Relaxed surfaces of ZnAl2S4 (P1)

Miller indices refer to the conventional cell with roughly a = 5.9 Å, b = 6.0 Å, c = 6.1 Å, alpha = 99.2°, beta = 116.8°, gamma = 110.8°. A slab's termination, or an adsorbate's site, needn't be the most stable one. Unless it was free, the lattice is the bulk crystal's, which may come from another functional.

A (01-1) slab (6 Al, 12 S and 3 Zn atoms), relaxed in r2SCAN with the first 7 atoms held:
21
Lattice="5.9466 0 0 -1.0709 6.118 0 0 0 25.7885" pbc="T T F"
S 4.74 4.346 11.557
S 2.848 0.59 11.8
Zn 2.741 2.866 11.809
Al 0.311 5.338 12.886
Al 3.335 5.5 12.915
S 1.894 3.943 13.712
S -0.03 0.388 14.232
S 2.112 1.437 6.927
S 5.075 3.956 7.471
Al 3.605 2.362 8.215
Al 0.711 2.501 8.239
Zn 4.288 5.084 9.325
S 5.183 1.228 9.409
S 2.206 3.619 9.618
S 2.633 0.999 16.103
S -0.334 3.438 16.268
Zn -0.276 5.66 16.665
Al 4.122 2.108 17.462
Al 1.273 2.307 17.451
S 5.754 0.774 18.334
S 2.757 3.327 18.683

A (001) slab (12 Al, 24 S and 6 Zn atoms), relaxed in r2SCAN with the first 16 atoms held:
42
Lattice="6.7919 0 0 0.1213 9.8464 0 0 0 28.9114" pbc="T T F"
Zn 3.532 1.096 11.96
Zn 0.197 6.019 11.96
S 1.344 0.38 12.58
S 4.801 5.303 12.58
S 4.676 1.742 13.822
S 1.341 6.665 13.822
Al 0.089 1.355 14.162
Al 3.546 6.278 14.162
Al 5.243 3.897 14.312
Al 1.908 8.82 14.312
S 0.566 3.417 14.972
S 4.022 8.34 14.972
S 3.97 4.867 15.89
S 0.634 9.79 15.89
Zn 0.271 2.194 16.951
Zn 3.728 7.118 16.951
S 1.386 4.396 7.557
S 5.074 9.163 7.725
S 1.641 0.96 8.184
S 4.59 5.497 8.609
Zn 0.282 9.329 8.792
Al 6.731 5.133 9.01
Al 3.564 0.349 9.171
Al 1.946 3.093 9.236
Al 4.959 7.502 9.339
S 0.392 7.327 9.993
S 3.974 2.382 10.084
S 0.549 3.884 10.864
S 3.753 8.676 10.854
S 4.887 1.429 17.476
S 1.425 6.432 17.575
S 1.476 2.679 18.848
S 4.809 7.929 18.89
Al 3.759 2.579 19.023
Al 1.895 4.897 19.111
Al 5.614 0.169 19.267
S 4.126 4.764 19.346
Al 0.187 7.355 19.259
S 0.926 9.315 19.927
Zn 5.883 3.797 20.579
S 0.536 5.552 20.804
S 4.832 1.734 20.856

A (011) slab (8 Al, 16 S and 4 Zn atoms), relaxed in r2SCAN with the first 10 atoms held:
28
Lattice="5.9466 0 0 0.6013 9.1817 0 0 0 25.7907" pbc="T T F"
Zn 1.074 0.259 10.808
Al 5.477 5.973 11.186
Al 2.453 5.95 11.349
S 0.935 4.664 12.397
S 4.036 6.835 12.708
S 1.181 0.346 13.083
S 4.249 2.784 13.182
Zn 4.883 4.979 13.864
Al 2.738 1.511 14.242
Al 5.661 1.488 14.406
S 0.946 9.016 6.598
S 3.412 2.28 7.007
Al 1.787 0.906 7.86
Al 4.795 0.661 7.957
Zn 4.236 3.212 8.901
S 3.765 8.951 9.248
S 0.284 1.949 9.362
S 3.922 5.211 9.711
S 1.047 7.257 10.128
S 4.762 9.168 15.025
S 1.606 7.301 15.83
S 1.337 2.06 15.9
S 4.631 4.94 16.144
Zn 3.08 8.922 16.645
Al 2.94 6.088 17.258
Al 6.011 6.406 17.288
S 4.311 7.655 18.24
S 1.42 5.244 18.585
